Relaxed structures: Mo(110) on Mo2N(100) (anti-anatase structure)

The metal film is strained to fit the substrate, and the learned potential PET-MAD placed it. DFT then relaxed the substrate's upper half and the film's two nearest planes, with the rest of the film rigid.

The substrate's slab alone (32 Mo and 16 N atoms), relaxed in r2SCAN+rVV10:
48
Lattice="4.2477 0 0 0 15.8068 0 0 0 26.6005" pbc="T T F"
N 2.123 2.104 5.5
N 0.001 7.781 5.5
N 2.123 10.008 5.5
N 0.001 15.684 5.5
Mo 2.125 0.014 5.732
Mo 0 1.969 5.732
Mo 2.125 4.14 5.71
Mo 0.001 5.746 5.711
Mo 2.125 7.918 5.732
Mo 0 9.873 5.732
Mo 2.125 12.043 5.71
Mo 0.001 13.65 5.711
Mo 0 0.11 7.729
Mo 2.124 1.865 7.729
Mo 0 3.841 7.729
N 2.124 3.952 7.729
N 0 5.928 7.729
Mo 2.124 6.038 7.729
Mo 0 8.014 7.729
Mo 2.124 9.769 7.729
Mo 0 11.745 7.729
N 2.124 11.855 7.729
N 0 13.831 7.729
Mo 2.124 13.941 7.729
Mo 2.114 7.7 9.85
Mo 2.114 15.603 9.85
N 4.229 0.023 9.887
N 2.143 1.948 9.884
Mo 0.01 2.174 9.853
Mo 2.122 4.041 9.92
Mo 0.003 5.835 9.918
N 4.229 7.926 9.887
N 2.143 9.851 9.884
Mo 0.01 10.077 9.853
Mo 2.122 11.944 9.92
Mo 0.003 13.738 9.918
Mo 0.002 0.204 11.887
Mo 2.122 1.789 11.881
Mo 0.004 3.963 11.902
Mo 2.121 5.926 11.902
Mo 0.002 8.107 11.887
Mo 2.122 9.693 11.881
Mo 0.004 11.866 11.902
Mo 2.121 13.829 11.902
N 2.128 3.827 12.133
N 4.244 6.065 12.127
N 2.128 11.73 12.133
N 4.244 13.968 12.127

The strained film alone (40 Mo atoms), relaxed in r2SCAN+rVV10:
40
Lattice="4.2477 0 0 0 15.8068 0 0 0 26.6005" pbc="T T F"
Mo 3.665 0.659 14.291
Mo 1.541 2.239 14.291
Mo 3.665 3.82 14.291
Mo 1.541 5.401 14.291
Mo 3.665 6.981 14.291
Mo 1.541 8.562 14.291
Mo 3.665 10.143 14.291
Mo 1.541 11.723 14.291
Mo 3.665 13.304 14.291
Mo 1.541 14.885 14.291
Mo 1.542 0.655 16.486
Mo 3.666 2.235 16.486
Mo 1.542 3.816 16.486
Mo 3.666 5.397 16.486
Mo 1.542 6.977 16.486
Mo 3.666 8.558 16.486
Mo 1.542 10.139 16.486
Mo 3.666 11.719 16.486
Mo 1.542 13.3 16.486
Mo 3.666 14.881 16.486
Mo 3.667 0.655 18.748
Mo 1.543 2.236 18.748
Mo 3.667 3.817 18.748
Mo 1.543 5.397 18.748
Mo 3.667 6.978 18.748
Mo 1.543 8.559 18.748
Mo 3.667 10.139 18.748
Mo 1.543 11.72 18.748
Mo 3.667 13.301 18.748
Mo 1.543 14.882 18.748
Mo 1.543 0.655 20.97
Mo 3.667 2.236 20.97
Mo 1.543 3.817 20.97
Mo 3.667 5.397 20.97
Mo 1.543 6.978 20.97
Mo 3.667 8.559 20.97
Mo 1.543 10.139 20.97
Mo 3.667 11.72 20.97
Mo 1.543 13.301 20.97
Mo 3.667 14.882 20.97
